Relaxed surfaces of IrSiV6 (F4132)

Miller indices refer to the conventional cell with roughly a = 9.4 Å. A slab's termination, or an adsorbate's site, needn't be the most stable one. Unless it was free, the lattice is the bulk crystal's, which may come from another functional.

A (100) slab (12 Ir, 12 Si and 72 V atoms), relaxed in r2SCAN:
96
Lattice="6.6651 0 0 0 13.3303 0 0 0 28.6989" pbc="T T F"
V 1.626 1.779 7.395
V 5.04 4.889 7.397
Si 3.35 0.045 8.408
Ir 0 3.335 8.39
Si 3.315 6.62 8.415
V 5.885 0.794 8.535
V 0.781 5.872 8.542
V 5.8 7.395 8.543
Ir 6.663 9.998 8.533
V 0.864 12.601 8.537
V 4.124 2.497 8.591
V 2.542 4.17 8.593
V 4.145 9.078 8.595
V 2.518 10.916 8.591
V 4.962 11.614 9.444
V 1.7 8.379 9.455
V 1.739 1.668 9.611
V 4.929 5 9.617
V 4.158 0.861 10.796
V 5.808 2.525 10.845
V 0.859 4.144 10.849
V 2.51 5.807 10.804
V 4.106 7.53 10.786
V 5.797 9.183 10.837
Si 3.332 9.998 10.8
V 0.865 10.809 10.833
V 2.557 12.464 10.778
Ir 0.01 13.328 10.843
Si 3.333 3.334 10.861
Ir 6.655 6.667 10.853
V 1.673 1.688 12.013
V 4.994 4.976 12.02
V 1.647 8.373 11.96
V 5.018 11.621 11.955
V 4.2 2.522 13.148
V 4.178 9.19 13.118
V 2.48 10.799 13.114
V 5.86 0.852 13.205
Si 0.003 3.337 13.172
V 2.473 4.152 13.154
V 0.807 5.815 13.219
Ir 3.319 6.67 13.186
V 5.845 7.528 13.209
Si 6.663 9.993 13.154
V 0.818 12.465 13.195
Ir 3.346 13.325 13.178
V 1.624 1.666 14.349
V 1.619 8.331 14.349
V 5.045 11.66 14.331
V 5.045 5.003 14.368
V 5.86 2.48 15.494
Ir 3.346 3.338 15.521
V 0.818 4.198 15.504
Si 6.663 6.67 15.545
V 5.845 9.135 15.49
Ir 3.319 9.992 15.513
V 0.807 10.848 15.48
V 2.473 12.511 15.545
Si 0.003 13.326 15.527
V 4.2 0.811 15.551
V 2.48 5.864 15.585
V 4.178 7.473 15.581
V 1.673 1.644 16.686
V 5.018 5.042 16.744
V 1.647 8.29 16.739
V 4.994 11.687 16.679
Si 3.333 -0.001 17.838
Ir 6.655 9.996 17.846
V 5.808 0.807 17.854
V 4.158 2.472 17.903
Ir 0.01 3.335 17.856
V 2.557 4.199 17.921
V 0.865 5.854 17.866
Si 3.332 6.665 17.899
V 5.797 7.48 17.862
V 4.106 9.133 17.913
V 2.51 10.856 17.895
V 0.859 12.519 17.85
V 1.739 1.664 19.088
V 4.929 11.663 19.082
V 1.7 8.284 19.244
V 4.962 5.049 19.255
V 4.124 0.836 20.108
V 2.518 5.747 20.108
V 4.145 7.585 20.104
V 2.542 12.492 20.106
V 5.885 2.538 20.164
V 0.864 4.062 20.162
Ir 6.663 6.665 20.166
V 5.8 9.268 20.156
V 0.781 10.791 20.157
Si 3.35 3.287 20.29
Si 3.315 10.042 20.284
Ir 0 13.328 20.309
V 1.626 1.553 21.304
V 5.04 11.774 21.302

A (100) slab (6 Ir, 6 Si and 36 V atoms), relaxed in r2SCAN with the first 16 atoms held:
48
Lattice="6.6651 0 0 0 6.6651 0 0 0 27.55" pbc="T T F"
V 4.999 1.625 11.993
V 1.666 5.04 11.993
V 2.479 0.812 13.142
V 4.186 5.853 13.142
Si 0 0 13.171
V 0.812 2.479 13.201
Ir 3.333 3.333 13.171
V 5.853 4.186 13.201
V 5.04 1.666 14.349
V 1.625 4.999 14.349
Ir 3.333 0 15.528
V 0.812 0.854 15.498
Si 0 3.333 15.528
V 5.853 5.811 15.498
V 2.479 2.52 15.557
V 4.186 4.145 15.557
V 5.135 1.612 7.367
V 1.53 5.053 7.367
Ir 0 0 8.363
Si 3.333 3.333 8.384
V 0.798 2.568 8.499
V 5.868 4.097 8.499
V 2.532 0.844 8.569
V 4.133 5.822 8.569
V 4.926 1.67 9.576
V 1.74 4.995 9.576
Si 3.333 0 10.832
V 0.858 0.806 10.818
V 2.531 2.474 10.782
Ir 0 3.333 10.844
V 4.134 4.191 10.782
V 5.807 5.859 10.818
V 5.013 1.71 16.722
V 1.652 4.955 16.722
V 0.871 2.526 17.826
V 5.794 4.139 17.826
Ir 0 0 17.873
V 2.534 0.863 17.891
Si 3.333 3.333 17.866
V 4.131 5.802 17.891
V 4.957 1.714 19.215
V 1.709 4.951 19.215
V 0.899 0.796 20.114
V 2.508 2.416 20.08
Ir 0 3.333 20.13
V 4.157 4.25 20.08
V 5.766 5.869 20.114
Si 3.333 0 20.257

A (111) slab (4 Ir, 4 Si and 24 V atoms), relaxed in r2SCAN with the first 12 atoms held:
32
Lattice="6.6651 0 0 -3.3326 5.7722 0 0 0 24.7977" pbc="T T F"
V 0.812 2.441 10.681
V -1.625 3.848 10.681
V 0.812 5.255 10.681
Ir 0 0 11.362
V 2.52 0.469 12.076
V 4.999 1.948 12.076
V 2.479 3.355 12.076
Si 0 3.848 12.722
V 4.957 0 13.402
V 0.854 1.479 13.402
V -2.479 4.293 13.402
Si 3.333 1.924 14.083
Si 0 0 7.427
V 4.136 0.375 8.063
V 1.589 2.003 8.063
V 4.273 3.394 8.063
Si 0 3.848 8.724
V 1.698 0.029 9.276
V 5.791 1.456 9.276
V 2.508 4.287 9.276
Ir 3.333 1.924 10.01
V -0.883 2.416 14.73
V 1.681 3.799 14.73
V -0.799 5.329 14.73
Ir 0 0 15.41
V 4.165 0.586 16.156
V 1.757 1.872 16.156
V 4.075 3.314 16.156
Ir 0 3.848 16.784
V -0.586 1.513 17.37
V 2.315 4.508 17.37
V -1.729 5.523 17.37

A (210) slab (10 Ir, 10 Si and 60 V atoms), relaxed in r2SCAN with the first 32 atoms held:
80
Lattice="9.4259 0 0 -4.713 10.5385 0 0 0 24.5978" pbc="T T F"
V 4.742 1.555 10.428
Si 0 4.215 10.442
Ir 4.713 4.215 10.442
V -0.029 6.824 10.428
V -1.178 9.472 10.402
V 1.178 9.524 10.428
V -0.029 1.607 10.455
V 4.742 6.876 10.455
V -3.535 9.445 10.455
V 3.535 9.498 10.481
V -2.327 5.282 10.942
V 2.327 5.256 10.995
Ir 2.356 1.054 11.495
Si 7.069 1.054 11.495
V -2.386 7.39 11.996
V 2.386 7.364 12.049
V -0.029 0.501 12.536
V -1.178 3.148 12.51
V 1.178 3.201 12.536
V 0.029 5.77 12.536
Ir 0 8.431 12.549
Si 4.713 8.431 12.549
V 4.742 0.553 12.562
V 5.891 3.122 12.562
V 3.535 3.175 12.589
V 4.684 5.822 12.562
V 2.386 9.498 13.05
V -2.386 9.472 13.102
Ir -2.356 5.269 13.603
Si 2.356 5.269 13.603
V 7.04 1.067 14.104
V 2.386 1.041 14.156
Si 2.38 3.205 7.447
Ir 7.065 3.306 7.488
V 2.358 9.486 7.931
V -2.481 9.456 7.971
V 4.722 2.652 8.246
Si 4.687 0.01 8.309
V 0.04 2.633 8.297
Ir 4.683 10.491 8.343
V 3.611 5.218 8.373
V 5.827 5.322 8.418
V 0.006 7.947 8.429
V 4.731 7.871 8.355
V 1.171 5.208 8.455
V -1.136 5.298 8.503
V 2.38 1.043 8.827
V 7.026 0.974 8.879
Ir 2.362 7.362 9.255
Si -2.364 7.386 9.413
V 2.327 3.124 9.941
V 7.112 3.119 9.91
Ir 0.016 2.112 14.615
Si 4.723 2.137 14.608
V 3.52 7.352 14.571
V 5.906 7.429 14.62
V 4.733 9.935 14.639
V 0.04 4.734 14.724
V 4.68 4.682 14.654
V 1.148 7.33 14.669
V -1.178 7.403 14.717
V -0.038 10.023 14.692
V 2.438 3.202 15.239
V 7.01 3.193 15.273
Si -2.369 9.483 15.703
Ir 2.354 9.487 15.839
V -2.328 5.315 16.19
V 2.31 5.346 16.178
V 3.588 1.063 16.55
V 5.872 1.113 16.579
V 1.033 0.991 16.711
V 8.393 1.062 16.677
V -0.003 3.618 16.731
V 4.729 3.649 16.701
Ir 4.681 6.349 16.749
V 0 8.897 16.675
V 4.709 8.963 16.727
Si -0.024 6.297 16.832
V -2.462 7.343 17.105
V 2.358 7.344 17.134

A (211) slab (12 Ir, 12 Si and 72 V atoms), relaxed in r2SCAN:
96
Lattice="6.6651 0 0 0 16.3262 0 0 0 25.2141" pbc="T T F"
V 5.761 0.692 7.464
V 0.967 4.656 7.495
V 5.679 8.69 7.526
V 0.982 12.951 7.608
V 5.101 3.558 7.81
V 1.599 7.634 7.829
Si 3.282 9.566 7.795
V 4.878 11.645 7.847
Si 3.382 13.728 7.815
V 1.721 15.801 7.784
Ir 3.365 1.44 7.935
Ir 3.386 5.458 7.903
V 0.674 2.068 8.313
V 5.982 6.071 8.35
V 0.785 10.057 8.346
V 5.899 14.313 8.251
V 2.525 11.603 9.148
V 4.189 7.489 9.18
V 2.463 3.357 9.258
V 4.17 15.624 9.278
V 4.994 10.158 9.618
Ir 6.659 0.006 9.746
V 1.611 6.134 9.694
Ir 6.63 12.247 9.681
V 1.726 14.37 9.678
V 5.015 2.15 9.787
Si 0.014 4.081 9.766
Si 6.655 8.129 9.758
V 2.46 8.824 10.136
V 4.203 4.707 10.227
V 4.109 12.952 10.188
V 2.515 0.677 10.294
V 5.858 6.108 11.149
V 0.806 10.177 11.138
V 0.853 2.084 11.174
V 5.805 14.279 11.196
V 1.675 4.731 11.64
Ir 3.334 6.796 11.628
V 5.017 8.836 11.626
Ir 3.319 10.886 11.614
V 1.646 12.957 11.631
V 4.961 0.688 11.67
Si 3.322 2.727 11.671
Si 3.337 14.965 11.655
V 5.81 3.402 12.115
V 0.81 7.521 12.113
V 5.831 11.564 12.138
V 0.86 15.619 12.151
V 2.498 0.68 13.076
V 4.143 4.724 13.101
V 2.478 8.842 13.099
V 4.192 12.952 13.063
Si 6.654 9.518 13.543
V 1.628 11.556 13.544
Ir 6.651 1.358 13.601
V 1.684 3.409 13.589
Ir 0.001 5.449 13.586
V 5.008 7.514 13.574
Si 0.004 13.606 13.559
V 4.978 15.614 13.583
V 4.186 10.161 14.04
V 2.472 14.291 14.018
V 4.138 2.067 14.076
V 2.526 6.137 14.065
V 5.848 11.568 14.92
V 0.87 7.538 14.987
V 0.777 15.619 15.027
V 5.793 3.421 15.078
Si 3.347 8.164 15.448
V 1.682 10.095 15.427
Si 3.322 4.115 15.456
V 4.943 6.111 15.521
Ir 3.327 12.238 15.468
V 5.059 14.2 15.536
Ir 3.297 16.324 15.533
V 1.662 2.087 15.596
V 0.837 12.946 15.936
V 0.857 4.755 16.034
V 5.796 8.887 15.956
V 5.858 0.642 16.066
V 4.118 2.187 16.868
V 2.65 6.174 16.865
V 4.007 10.177 16.901
V 2.567 14.258 16.963
Ir 0.053 6.787 17.311
Ir 0.032 10.805 17.28
V 1.546 0.6 17.368
Si 6.614 2.679 17.419
V 4.931 4.61 17.385
V 1.769 8.686 17.404
V 5.054 12.77 17.43
Si 0.049 14.843 17.399
V 4.315 15.62 17.606
V 2.346 3.555 17.688
V 4.3 7.589 17.719
V 2.428 11.552 17.75

A (311) slab (8 Ir, 8 Si and 48 V atoms), relaxed in r2SCAN with the first 24 atoms held:
64
Lattice="6.6651 0 0 -3.3326 11.0529 0 0 0 25.8928" pbc="T T F"
V 4.999 2.047 10.85
V 4.186 4.742 10.85
V 0.812 10.268 10.85
Ir 0 0 11.188
V -0.812 6.274 11.508
V -1.625 9.043 11.543
V 2.52 0.76 11.578
Ir 3.333 7.034 11.898
V 0.854 2.292 12.236
V 1.666 4.987 12.236
V 0.812 7.819 12.236
Si 3.333 3.014 12.609
V -0.854 3.762 12.929
V 4.957 1.005 12.964
V 2.479 9.301 12.999
Si 0 10.048 13.319
V 4.145 5.244 13.692
V -1.666 8.076 13.692
V -2.479 10.77 13.692
Ir 0 6.029 14.03
V 2.52 1.25 14.35
V 1.708 4.019 14.385
V 2.52 6.789 14.42
Ir 0 2.01 14.74
V 1.616 0.123 7.456
V -0.967 8.225 7.534
Si 3.278 9.154 7.654
V 1.627 7.198 8.023
V 0.776 9.698 8.12
V 1.047 4.193 8.195
Ir 3.42 5.055 8.431
V 5.054 3.069 8.683
V 5.813 0.258 8.764
V -0.674 5.735 8.774
Ir 3.326 1.043 8.971
V 4.206 7.299 9.34
V -1.673 10.008 9.35
V 0.735 1.741 9.394
Si -0.004 8.02 9.821
V 1.604 6.033 10.083
V 2.473 8.757 10.074
V 2.476 3.207 10.156
Si -0.003 3.99 10.492
V 4.138 2.815 15.072
V 0.867 8.335 15.07
V 1.678 10.964 15.101
Si 3.341 9.055 15.43
V -0.868 4.311 15.819
V -1.728 7.022 15.834
V -0.864 9.835 15.783
Si 3.309 5.02 16.095
V 0.741 0.245 16.484
V 0.879 5.751 16.57
V 1.7 2.992 16.679
Ir 3.363 0.973 16.831
V 2.648 7.308 17.135
V 5.873 1.756 17.164
V 1.721 9.939 17.243
Ir 0.063 8.006 17.486
V -2.319 8.876 17.741
V 4.144 3.352 17.768
V -1.75 5.844 17.895
Si -0.053 3.961 18.219
V 2.396 4.961 18.388

A (110) slab (8 Ir, 8 Si and 48 V atoms), relaxed in r2SCAN with the first 24 atoms held:
64
Lattice="6.6651 0 0 0 9.4259 0 0 0 27.1193" pbc="T T F"
V 5.853 2.386 11.466
V 4.186 4.742 11.508
V 5.811 7.04 11.508
V 4.145 9.397 11.466
Ir 0 0 12.32
Ir 3.333 2.356 12.32
Si 0 4.713 12.32
Si 3.333 7.069 12.32
V 2.479 4.742 13.133
V 0.854 7.04 13.133
V 0.812 2.386 13.174
V 2.52 9.397 13.174
V 4.999 5.891 13.945
V 4.999 1.178 14.028
V 5.04 3.535 13.987
V 4.957 8.248 13.987
V 0.854 0.029 14.84
V 2.479 2.327 14.84
V 0.812 4.684 14.799
V 2.52 7.099 14.799
Si 3.333 0 15.653
Si 0 2.356 15.653
Ir 3.333 4.713 15.653
Ir 0 7.069 15.653
V 5.046 3.546 7.499
V 4.999 5.891 7.495
V 4.951 8.236 7.499
V 4.999 1.178 7.599
V 2.513 2.358 8.185
V 0.843 4.715 8.179
V 2.49 7.067 8.179
V 0.819 9.425 8.185
Ir 3.283 4.713 8.886
Ir 0.049 7.07 8.886
Si 0.044 2.372 9.006
Si 3.289 9.41 9.006
V 5.831 0.042 9.8
V 4.167 2.315 9.8
V 5.881 4.671 9.84
V 4.117 7.112 9.84
V 1.666 1.178 10.59
V 1.619 3.524 10.66
V 1.666 5.891 10.724
V 1.713 8.258 10.66
V 5.787 0.032 16.477
V 4.211 2.325 16.477
V 5.824 4.673 16.535
V 4.174 7.11 16.535
V 1.666 1.178 17.243
V 1.601 3.555 17.297
V 1.732 8.227 17.297
V 1.666 5.891 17.362
V 5.812 2.409 18.151
V 4.123 4.728 18.157
V 5.874 7.055 18.157
V 4.185 9.373 18.151
Ir 0.118 0.042 18.996
Ir 3.215 2.314 18.996
Si 6.632 4.734 18.974
Si 3.366 7.048 18.974
V 2.386 4.687 19.627
V 0.947 7.096 19.627
V 0.847 2.391 19.686
V 2.486 9.392 19.686

A (331) slab (10 Ir, 10 Si and 60 V atoms), relaxed in r2SCAN with the first 32 atoms held:
80
Lattice="6.6651 0 0 3.3326 14.5263 0 0 0 25.1423" pbc="T T F"
Si 6.665 3.058 10.524
V 5.853 5.519 10.821
V 8.373 9.175 10.794
V 5.853 12.83 10.767
Si 3.333 0.765 11.064
V 4.186 3.216 11.321
V 4.145 10.479 11.321
V 1.666 6.89 11.375
Ir 3.333 12.997 11.605
V 5.811 0.979 11.848
V 1.625 4.587 11.875
V 5.811 8.195 11.902
Ir 6.665 10.704 12.146
V 1.666 2.284 12.375
V 4.186 5.959 12.429
V 7.478 13.222 12.429
Si 3.333 8.41 12.686
V 5.853 3.655 12.93
V 1.708 0 12.956
V 2.52 10.871 12.983
Si 6.665 6.116 13.227
V 4.145 1.305 13.484
V 7.519 8.568 13.484
V 4.999 12.242 13.537
Ir 3.333 3.823 13.767
V 2.479 6.331 14.011
V 4.957 9.939 14.038
V 9.144 13.547 14.065
Ir 6.665 1.529 14.308
V 4.999 7.636 14.538
V 7.478 4.047 14.592
V 7.519 11.31 14.592
Ir 3.231 2.349 7.517
V 2.655 4.721 7.603
V 8.968 12.134 7.768
V 4.981 8.452 7.898
Ir 0.035 0.048 8.017
V 0.691 2.505 8.074
V 4.927 6.106 8.154
V 7.587 9.856 8.255
Si 6.608 12.203 8.425
V 2.593 0.159 8.593
V 2.424 7.376 8.594
V 5.071 3.872 8.722
Si 3.292 9.968 8.93
V 7.522 5.054 9.115
V 5.022 1.565 9.24
V 4.135 12.394 9.169
Ir 6.706 7.589 9.352
V 2.416 2.818 9.736
V 5.819 10.148 9.692
V 8.25 13.757 9.724
Ir 3.335 5.358 10.007
V 4.098 7.877 10.241
V 8.334 11.475 10.228
V 0.894 0.616 10.263
Si 6.65 13.76 14.823
V 5.046 5.313 15.078
V 2.564 9.056 15.078
V 2.467 1.688 15.173
Si 3.339 11.48 15.314
V 7.498 6.653 15.631
V 5.026 3.077 15.695
V 4.23 13.89 15.768
Ir 6.634 9.189 16.039
V 4.912 0.746 16.134
V 2.523 4.38 16.202
V 5.728 11.725 16.185
Ir 3.369 6.873 16.538
V 8.317 12.911 16.571
V 0.812 2.186 16.689
V 4.157 9.589 16.79
Si 6.711 4.657 16.932
V 5.754 7.085 17.131
V 8.415 10.675 17.111
V 6.043 14.452 17.159
Si 3.309 2.35 17.481
V 4.341 4.746 17.592
V 8.532 8.315 17.592
V 3.888 12.115 17.635

A (321) slab (18 Ir, 18 Si and 108 V atoms), relaxed in r2SCAN with the first 52 atoms held:
144
Lattice="11.5444 0 0 3.8481 14.3984 0 0 0 25.9747" pbc="T T F"
V 2.417 5.11 11.121
V 5.303 5.149 11.137
V 12.975 12.335 11.059
V 10.089 12.373 11.074
V 4.293 3.105 11.736
V 7.251 3.105 11.736
V 3.331 10.265 11.72
V 12.061 10.265 11.72
V 7.72 0.27 12.011
Si 9.62 2.057 12.043
V 11.544 3.818 12.027
Si 7.696 5.656 12.043
Ir 5.772 9.256 12.043
Ir 3.848 12.856 12.043
V 3.824 7.443 12.074
V 7.696 11.094 12.058
V 3.355 1.022 12.318
V 0.469 1.06 12.334
V 8.189 8.196 12.381
V 11.075 8.234 12.397
V 10.065 6.19 12.995
V 13.023 6.19 12.995
V 6.289 13.351 12.98
V 9.103 13.351 12.98
Ir 5.772 1.543 13.302
V 1.948 3.355 13.271
Si 3.848 5.142 13.302
V 5.772 6.904 13.287
Si 13.468 8.742 13.302
V 9.596 10.529 13.334
Ir 11.544 12.341 13.302
V 13.468 14.18 13.318
V 6.241 4.146 13.594
V 9.127 4.107 13.578
V 13.961 11.281 13.641
V 5.303 11.319 13.656
V 8.213 2.038 14.239
V 11.027 2.038 14.239
V 4.293 9.275 14.255
V 7.251 9.275 14.255
V 7.72 6.441 14.531
V 11.544 9.989 14.546
Ir 1.924 1.028 14.562
V 3.848 2.867 14.578
Ir 11.544 4.628 14.562
Si 9.62 8.228 14.562
Si 7.696 11.827 14.562
V 3.824 13.614 14.593
V 3.355 7.193 14.838
V 7.227 0.006 14.916
V 12.013 7.231 14.853
V 8.189 14.366 14.9
V 4.59 2.628 7.533
V 7.346 3.048 7.497
V 6.581 1.101 7.952
V 9.327 0.971 8.052
V 5.5 8.273 8.079
V 5.668 5.412 8.332
Si 7.69 7.094 8.294
V 2.573 8.284 8.271
Si 5.793 10.785 8.34
Ir 3.874 14.349 8.308
V 1.687 1.862 8.364
Ir 9.637 3.536 8.385
V 13.409 12.709 8.401
V 10.037 6.016 8.511
V 9.446 8.948 8.476
V 6.28 13.272 8.611
V 12.924 6.165 8.652
V 9.161 13.416 8.767
V 3.264 3.991 9.135
V 11.103 11.307 9.226
V 12.097 4.164 9.266
V 8.117 11.404 9.281
V 3.717 1.223 9.424
Ir 3.851 6.608 9.415
V 11.496 8.517 9.484
Si 13.442 10.346 9.537
V 3.822 12.069 9.525
Ir 5.755 3.099 9.56
V 7.667 4.914 9.557
Si 11.565 13.881 9.569
V 7.225 9.213 9.799
V 4.334 9.281 9.791
V 8.215 1.967 9.901
V 11.114 2.091 9.917
V 9.135 7.112 10.419
V 1.516 0.02 10.469
V 10.06 0.018 10.515
V 6.292 7.186 10.478
V 5.758 0.737 10.748
V 5.759 11.621 10.739
Si 1.938 2.568 10.791
Ir 11.549 6.197 10.77
V 13.437 8.051 10.752
Ir 9.625 9.775 10.791
Si 7.676 13.384 10.803
V 9.585 4.375 10.853
V 2.434 5.09 15.472
V 5.236 5.154 15.497
V 10.073 12.378 15.482
V 13.012 12.352 15.546
Si 9.616 0.498 15.769
Ir 7.699 4.11 15.809
V 9.669 5.931 15.839
Ir 5.763 7.708 15.836
V 13.524 9.539 15.807
Si 3.85 11.306 15.785
V 5.782 13.06 15.798
V 5.746 2.288 15.881
V 9.124 10.28 16.036
V 6.195 10.36 16.071
V 1.49 3.087 16.166
V 10.064 3.057 16.179
V 8.184 8.18 16.746
V 0.389 1.047 16.752
V 3.342 1.056 16.779
V 10.983 8.203 16.794
V 7.805 1.712 17.018
Si 3.86 3.639 17.021
V 7.794 12.636 17.028
Si 5.777 0.011 17.104
V 11.557 5.388 17.085
Ir 1.988 7.16 17.132
V 3.92 9.102 17.149
Ir 11.516 10.821 17.195
V 14.797 13.297 17.266
V 7.195 6.085 17.421
V 4.339 6.227 17.428
V 12.038 13.504 17.379
V 6.245 4.083 17.764
V 13.993 11.251 17.898
V 9.184 4.2 17.998
V 5.219 11.403 17.991
V 9.849 1.251 18.143
V 2.001 4.861 18.114
Ir 5.662 13.84 18.118
V 5.956 8.561 18.216
V 9.713 12.066 18.187
Si 11.533 3.152 18.253
Si 9.603 6.659 18.266
V 12.778 9.049 18.348
Ir 7.596 10.434 18.259
V 9.629 9.175 18.501

A (210) slab (20 Ir, 20 Si and 120 V atoms), relaxed in r2SCAN:
160
Lattice="9.4259 0 0 0 21.077 0 0 0 25.0985" pbc="T T F"
Si 2.38 3.21 7.452
Ir 7.08 3.33 7.49
V 7.073 20.023 7.936
V 2.371 9.512 7.956
V 6.962 9.522 7.984
V 2.239 19.983 7.975
V 4.728 2.67 8.229
Si 4.687 0.009 8.281
V 0.039 2.645 8.303
Ir 4.682 10.514 8.345
Si 9.411 10.557 8.256
V 3.618 5.217 8.391
V 0.001 7.945 8.415
V 4.717 7.895 8.373
V 0.011 13.246 8.359
V 4.729 13.218 8.397
V 8.401 15.802 8.416
V 1.041 15.86 8.384
V 0.016 18.416 8.361
V 4.709 18.492 8.426
Ir 9.398 21.02 8.355
V 1.172 5.204 8.473
V 5.819 5.324 8.454
V 8.292 5.295 8.538
V 5.876 15.746 8.521
V 3.589 15.793 8.553
V 2.375 1.04 8.824
V 7.032 0.982 8.877
V 2.315 11.514 8.912
V 7.103 11.542 8.895
Ir 2.361 7.37 9.258
Ir 7.069 17.913 9.255
Si 7.061 7.388 9.405
Si 2.345 17.897 9.413
V 7.01 13.67 9.817
V 2.333 3.122 9.946
V 7.123 3.125 9.915
V 2.445 13.655 9.85
V 4.764 1.584 10.357
V 9.385 1.637 10.446
V 9.392 6.836 10.403
V 4.743 6.912 10.446
V 1.161 9.527 10.422
V 8.257 9.455 10.371
V 0.045 12.127 10.358
V 4.683 12.181 10.443
V 4.675 17.37 10.414
V 3.531 19.99 10.374
V 5.856 20.069 10.423
Si 0.017 4.194 10.488
Ir 4.714 4.211 10.483
V 5.91 9.428 10.474
V 3.527 9.511 10.526
Si 4.727 14.729 10.496
Ir 0.019 14.75 10.48
V 0.021 17.456 10.468
V 1.201 19.974 10.469
V 8.238 20.046 10.51
V 2.322 5.259 10.989
V 7.113 5.275 10.989
V 2.393 15.8 10.957
V 7.037 15.79 10.979
Ir 2.355 1.046 11.475
Si 7.059 1.045 11.492
Si 2.353 11.594 11.487
Ir 7.073 11.599 11.473
V 2.4 7.375 12.041
V 7.046 7.392 12.004
V 2.323 17.919 11.995
V 7.103 17.913 12.042
V 9.396 0.495 12.526
V 4.716 0.551 12.527
V 8.252 3.15 12.523
Ir 0.017 8.431 12.549
Si 4.718 8.431 12.549
V 4.683 11.026 12.531
V 0.015 11.084 12.527
V 1.188 13.641 12.539
V 3.543 13.69 12.508
V 5.901 13.757 12.541
Ir 4.718 18.969 12.549
Si 9.423 18.969 12.549
V 5.901 3.104 12.558
V 1.188 3.221 12.56
V 3.543 3.172 12.591
V 0.015 5.778 12.572
V 4.683 5.835 12.568
V 8.252 13.711 12.575
V 4.716 16.311 12.572
V 9.396 16.367 12.572
V 2.4 9.487 13.057
V 7.046 9.47 13.094
V 2.323 20.02 13.103
V 7.103 20.025 13.056
Si 2.353 5.267 13.611
Ir 7.073 5.262 13.626
Ir 2.355 15.815 13.623
Si 7.059 15.816 13.606
V 2.393 1.062 14.142
V 7.037 1.071 14.12
V 2.322 11.602 14.11
V 7.113 11.587 14.109
Ir 0.019 2.111 14.618
Si 4.727 2.133 14.602
V 3.527 7.351 14.573
V 5.91 7.434 14.625
Si 0.017 12.668 14.611
Ir 4.714 12.651 14.615
V 8.238 17.893 14.589
V 1.201 17.965 14.629
V 0.021 20.483 14.63
V 0.045 4.734 14.741
V 4.683 4.681 14.656
V 1.161 7.334 14.677
V 8.257 7.407 14.727
V 4.743 9.949 14.652
V 9.392 10.025 14.695
V 9.385 15.225 14.653
V 4.764 15.278 14.741
V 3.531 17.948 14.724
V 5.856 17.869 14.675
V 4.675 20.569 14.685
V 2.445 3.207 15.248
V 2.333 13.739 15.153
V 7.123 13.737 15.183
V 7.01 3.192 15.282
Si 7.061 9.474 15.694
Si 2.345 20.041 15.686
Ir 2.361 9.492 15.84
Ir 7.069 20.025 15.844
V 2.315 5.348 16.186
V 7.103 5.319 16.203
V 7.032 15.88 16.222
V 2.375 15.822 16.275
V 3.589 1.068 16.545
V 5.876 1.115 16.578
V 5.819 11.538 16.644
V 8.292 11.567 16.56
V 1.172 11.657 16.626
V 1.041 1.001 16.715
V 8.401 1.06 16.683
V 0.011 3.616 16.739
V 4.729 3.643 16.702
V 0.001 8.917 16.684
V 4.717 8.967 16.726
V 3.618 11.644 16.707
Ir 9.398 16.919 16.744
V 4.709 19.447 16.673
V 0.016 19.522 16.738
Ir 4.682 6.348 16.753
Si 9.411 6.305 16.843
V 0.039 14.217 16.796
Si 4.687 16.852 16.818
V 4.728 14.192 16.87
V 2.371 7.349 17.142
V 6.962 7.34 17.115
V 2.239 17.956 17.123
V 7.073 17.915 17.163
Ir 7.08 13.531 17.609
Si 2.38 13.652 17.647
